Relaxed structures from a DFT study of Mo (Im-3m); in shear on (110) along [001]

They can include metastable forms, forms that only their symmetry keeps from distorting, and reference structures, such as a clean host or a free molecule. Many lattices were held, and may come from another functional.

The crystal (Mo), relaxed in r2SCAN with its shear strain held at 1.4% and its other strains free:
{"group": "C2/m", "cell": {"a": 3.151, "b": 4.456, "c": 2.711, "beta": 124.72}, "sites": [["Mo", "2a", 0, 0, 0]]}

The crystal (Mo), relaxed in r2SCAN with its shear strain held at 3.5% and its other strains free:
{"group": "C2/m", "cell": {"a": 3.151, "b": 4.454, "c": 2.687, "beta": 123.87}, "sites": [["Mo", "2a", 0, 0, 0]]}

The crystal (Mo), relaxed in r2SCAN with its shear strain held at 7% and its other strains free:
{"group": "C2/m", "cell": {"a": 3.151, "b": 4.445, "c": 2.652, "beta": 122.36}, "sites": [["Mo", "2a", 0, 0, 0]]}

The crystal (Mo), relaxed in r2SCAN with its shear strain held at 10.5% and its other strains free:
{"group": "C2/m", "cell": {"a": 3.149, "b": 4.432, "c": 2.622, "beta": 120.75}, "sites": [["Mo", "2a", 0, 0, 0]]}

The crystal (Mo), relaxed in r2SCAN with its shear strain held at 14% and its other strains free:
{"group": "C2/m", "cell": {"a": 3.148, "b": 4.416, "c": 2.598, "beta": 119.06}, "sites": [["Mo", "2a", 0, 0, 0]]}

The crystal (Mo), relaxed in r2SCAN with its shear strain held at 17.5% and its other strains free:
{"group": "C2/m", "cell": {"a": 3.144, "b": 4.397, "c": 2.581, "beta": 117.26}, "sites": [["Mo", "2a", 0, 0, 0]]}

The crystal (Mo), relaxed in r2SCAN with its shear strain held at 21% and its other strains free:
{"group": "C2/m", "cell": {"a": 3.138, "b": 4.378, "c": 2.568, "beta": 115.39}, "sites": [["Mo", "2a", 0, 0, 0]]}

The crystal (Mo), relaxed in r2SCAN with its shear strain held at 24.5% and its other strains free:
{"group": "C2/m", "cell": {"a": 3.126, "b": 4.37, "c": 2.557, "beta": 113.44}, "sites": [["Mo", "2a", 0, 0, 0]]}

The crystal (Mo), relaxed in r2SCAN with its shear strain held at 28% and its other strains free:
{"group": "C2/m", "cell": {"a": 3.109, "b": 4.367, "c": 2.55, "beta": 111.41}, "sites": [["Mo", "2a", 0, 0, 0]]}

The crystal (Mo), relaxed in r2SCAN with its shear strain held at 35% and its other strains free:
{"group": "C2/m", "cell": {"a": 3.078, "b": 4.361, "c": 2.543, "beta": 107.37}, "sites": [["Mo", "2a", 0, 0, 0]]}

The crystal (Mo), relaxed in r2SCAN with its shear strain held at 38.5% and its other strains free:
{"group": "C2/m", "cell": {"a": 3.075, "b": 4.346, "c": 2.543, "beta": 105.5}, "sites": [["Mo", "2a", 0, 0, 0]]}

The crystal (Mo), relaxed in r2SCAN with its shear strain held at 31.5% and its other strains free:
{"group": "C2/m", "cell": {"a": 3.091, "b": 4.367, "c": 2.545, "beta": 109.35}, "sites": [["Mo", "2a", 0, 0, 0]]}

The crystal (Mo), relaxed in PBEsol with its shear strain held at 1.4% and its other strains free:
{"group": "C2/m", "cell": {"a": 3.131, "b": 4.427, "c": 2.693, "beta": 124.72}, "sites": [["Mo", "2a", 0, 0, 0]]}

The crystal (Mo), relaxed in PBEsol with its shear strain held at 3.5% and its other strains free:
{"group": "C2/m", "cell": {"a": 3.131, "b": 4.425, "c": 2.669, "beta": 123.88}, "sites": [["Mo", "2a", 0, 0, 0]]}

The crystal (Mo), relaxed in PBEsol with its shear strain held at 7% and its other strains free:
{"group": "C2/m", "cell": {"a": 3.13, "b": 4.418, "c": 2.633, "beta": 122.38}, "sites": [["Mo", "2a", 0, 0, 0]]}

The crystal (Mo), relaxed in PBEsol with its shear strain held at 10.5% and its other strains free:
{"group": "C2/m", "cell": {"a": 3.128, "b": 4.406, "c": 2.604, "beta": 120.76}, "sites": [["Mo", "2a", 0, 0, 0]]}

The crystal (Mo), relaxed in PBEsol with its shear strain held at 14% and its other strains free:
{"group": "C2/m", "cell": {"a": 3.125, "b": 4.393, "c": 2.579, "beta": 119.06}, "sites": [["Mo", "2a", 0, 0, 0]]}

The crystal (Mo), relaxed in PBEsol with its shear strain held at 17.5% and its other strains free:
{"group": "C2/m", "cell": {"a": 3.12, "b": 4.377, "c": 2.561, "beta": 117.26}, "sites": [["Mo", "2a", 0, 0, 0]]}

The crystal (Mo), relaxed in PBEsol with its shear strain held at 21% and its other strains free:
{"group": "C2/m", "cell": {"a": 3.113, "b": 4.358, "c": 2.549, "beta": 115.36}, "sites": [["Mo", "2a", 0, 0, 0]]}

The crystal (Mo), relaxed in PBEsol with its shear strain held at 24.5% and its other strains free:
{"group": "C2/m", "cell": {"a": 3.102, "b": 4.348, "c": 2.539, "beta": 113.4}, "sites": [["Mo", "2a", 0, 0, 0]]}

The crystal (Mo), relaxed in PBEsol with its shear strain held at 28% and its other strains free:
{"group": "C2/m", "cell": {"a": 3.084, "b": 4.345, "c": 2.532, "beta": 111.36}, "sites": [["Mo", "2a", 0, 0, 0]]}

The crystal (Mo), relaxed in PBEsol with its shear strain held at 35% and its other strains free:
{"group": "C2/m", "cell": {"a": 3.058, "b": 4.33, "c": 2.528, "beta": 107.36}, "sites": [["Mo", "2a", 0, 0, 0]]}

The crystal (Mo), relaxed in PBEsol with its shear strain held at 33.25% and its other strains free:
{"group": "C2/m", "cell": {"a": 3.058, "b": 4.341, "c": 2.528, "beta": 108.29}, "sites": [["Mo", "2a", 0, 0, 0]]}

The crystal (Mo), relaxed in PBEsol with its shear strain held at 31.5% and its other strains free:
{"group": "C2/m", "cell": {"a": 3.068, "b": 4.341, "c": 2.528, "beta": 109.32}, "sites": [["Mo", "2a", 0, 0, 0]]}

The crystal (Mo), relaxed in RPBE with its shear strain held at 1.4% and its other strains free:
{"group": "C2/m", "cell": {"a": 3.176, "b": 4.491, "c": 2.732, "beta": 124.72}, "sites": [["Mo", "2a", 0, 0, 0]]}

The crystal (Mo), relaxed in RPBE with its shear strain held at 3.5% and its other strains free:
{"group": "C2/m", "cell": {"a": 3.176, "b": 4.489, "c": 2.708, "beta": 123.88}, "sites": [["Mo", "2a", 0, 0, 0]]}

The crystal (Mo), relaxed in RPBE with its shear strain held at 7% and its other strains free:
{"group": "C2/m", "cell": {"a": 3.175, "b": 4.481, "c": 2.672, "beta": 122.37}, "sites": [["Mo", "2a", 0, 0, 0]]}

The crystal (Mo), relaxed in RPBE with its shear strain held at 10.5% and its other strains free:
{"group": "C2/m", "cell": {"a": 3.174, "b": 4.469, "c": 2.642, "beta": 120.76}, "sites": [["Mo", "2a", 0, 0, 0]]}

The crystal (Mo), relaxed in RPBE with its shear strain held at 14% and its other strains free:
{"group": "C2/m", "cell": {"a": 3.171, "b": 4.456, "c": 2.617, "beta": 119.06}, "sites": [["Mo", "2a", 0, 0, 0]]}

The crystal (Mo), relaxed in RPBE with its shear strain held at 17.5% and its other strains free:
{"group": "C2/m", "cell": {"a": 3.168, "b": 4.441, "c": 2.598, "beta": 117.28}, "sites": [["Mo", "2a", 0, 0, 0]]}

The crystal (Mo), relaxed in RPBE with its shear strain held at 21% and its other strains free:
{"group": "C2/m", "cell": {"a": 3.16, "b": 4.421, "c": 2.587, "beta": 115.36}, "sites": [["Mo", "2a", 0, 0, 0]]}

The crystal (Mo), relaxed in RPBE with its shear strain held at 24.5% and its other strains free:
{"group": "C2/m", "cell": {"a": 3.148, "b": 4.413, "c": 2.577, "beta": 113.41}, "sites": [["Mo", "2a", 0, 0, 0]]}

The crystal (Mo), relaxed in RPBE with its shear strain held at 28% and its other strains free:
{"group": "C2/m", "cell": {"a": 3.131, "b": 4.411, "c": 2.57, "beta": 111.38}, "sites": [["Mo", "2a", 0, 0, 0]]}

The crystal (Mo), relaxed in RPBE with its shear strain held at 35% and its other strains free:
{"group": "C2/m", "cell": {"a": 3.105, "b": 4.397, "c": 2.566, "beta": 107.38}, "sites": [["Mo", "2a", 0, 0, 0]]}

The crystal (Mo), relaxed in RPBE with its shear strain held at 31.5% and its other strains free:
{"group": "C2/m", "cell": {"a": 3.113, "b": 4.408, "c": 2.567, "beta": 109.32}, "sites": [["Mo", "2a", 0, 0, 0]]}
